Relaxed surfaces of EuPtSi (P213)

Miller indices refer to the conventional cell with roughly a = 6.4 Å. A slab's termination, or an adsorbate's site, needn't be the most stable one. Unless it was free, the lattice is the bulk crystal's, which may come from another functional.

A (110) slab (8 Eu, 8 Pt and 8 Si atoms, net moment 55.5 μB), relaxed in RPBE:
24
Lattice="6.4981 0 0 0 9.1897 0 0 0 24.6993" pbc="T T F"
Eu 3.904 6.678 8.085
Si 0.662 7.718 8.765
Eu 2.507 1.276 8.984
Pt 4.363 3.824 9.177
Si 5.979 2.188 9.642
Pt 5.459 9.098 9.59
Si 2.552 4.61 10.393
Pt 2.145 6.94 10.438
Pt 1.041 3.018 11.21
Eu 5.753 5.724 11.165
Si 3.834 8.45 11.177
Eu 0.79 9.184 12.317
Eu 4.039 2.303 12.382
Si 0.585 3.038 13.522
Eu 2.504 5.763 13.535
Pt 4.29 8.469 13.489
Pt 5.394 4.547 14.261
Si 5.801 6.877 14.307
Si 2.73 0.11 15.057
Pt 2.21 2.389 15.109
Pt 1.114 7.663 15.522
Eu 5.756 1.022 15.715
Si 3.911 3.769 15.935
Eu 0.655 4.809 16.614

A (110) slab with H added as an adsorbate (8 Eu, 1 H, 8 Pt and 8 Si atoms, net moment 55.5 μB), relaxed in RPBE with the first 16 atoms held:
25
Lattice="6.4981 0 0 0 9.1897 0 0 0 24.6993" pbc="T T F"
Eu 3.904 6.678 6.835
Si 0.662 7.718 7.515
Eu 2.507 1.276 7.734
Pt 4.363 3.824 7.927
Pt 5.459 9.098 8.34
Si 5.979 2.188 8.392
Si 2.552 4.61 9.143
Pt 2.145 6.94 9.188
Eu 5.753 5.724 9.915
Si 3.834 8.45 9.927
Pt 1.041 3.018 9.96
Eu 4.039 2.303 11.132
Eu 0.79 9.184 11.067
Pt 4.29 8.469 12.239
Si 0.585 3.038 12.272
Eu 2.504 5.763 12.285
Pt 5.433 4.603 12.985
Si 5.906 6.936 13.008
Si 2.628 0.039 13.739
Pt 2.202 2.348 13.841
Eu 5.738 0.962 14.477
Pt 1.083 7.64 14.493
Si 3.942 3.722 14.602
Eu 0.629 4.713 15.413
H 1.01 7.173 16.099

A (110) slab with CH3 added as an adsorbate (1 C, 8 Eu, 3 H, 8 Pt and 8 Si atoms, net moment 41.7 μB), relaxed in RPBE with the first 16 atoms held:
28
Lattice="6.4981 0 0 0 9.1897 0 0 0 24.6993" pbc="T T F"
Eu 3.904 6.678 6.835
Si 0.662 7.718 7.515
Eu 2.507 1.276 7.734
Pt 4.363 3.824 7.927
Pt 5.459 9.098 8.34
Si 5.979 2.188 8.392
Si 2.552 4.61 9.143
Pt 2.145 6.94 9.188
Eu 5.753 5.724 9.915
Si 3.834 8.45 9.927
Pt 1.041 3.018 9.96
Eu 4.039 2.303 11.132
Eu 0.79 9.184 11.067
Pt 4.29 8.469 12.239
Si 0.585 3.038 12.272
Eu 2.504 5.763 12.285
Pt 5.447 4.629 12.968
Si 5.933 6.965 13.03
Si 2.615 9.184 13.743
Pt 2.202 2.309 13.825
Eu 5.716 0.947 14.447
Si 3.941 3.705 14.551
Pt 1.086 7.617 14.573
Eu 0.625 4.626 15.392
C 1.163 7.089 16.681
H 1.999 6.405 16.935
H 0.227 6.678 17.116
H 1.366 8.005 17.254
